Relaxed structures from a DFT study of the gas-phase silylation Sn(CH3)4 + SiH4 → Sn(SiH3)(CH3)3 + CH4

They can include metastable forms and fragments. Learned potentials proposed many of the starting structures.

A free molecule (3 C, 12 H, 1 Si and 1 Sn atoms, singlet), relaxed in ωB97X-D3(BJ):
17
pbc="F F F"
Sn -0.054 0.076 -0.012
C -2.009 -0.479 -0.674
H -1.961 -1.01 -1.636
H -2.63 0.421 -0.805
H -2.5 -1.135 0.06
C 0.813 1.379 -1.468
H 1.816 1.705 -1.154
H 0.182 2.271 -1.596
H 0.902 0.874 -2.441
C -0.236 1.143 1.831
H 0.75 1.468 2.195
H -0.7 0.512 2.604
H -0.865 2.035 1.688
Si 1.394 -1.988 0.302
H 1.531 -2.746 -0.973
H 2.762 -1.619 0.761
H 0.805 -2.907 1.316
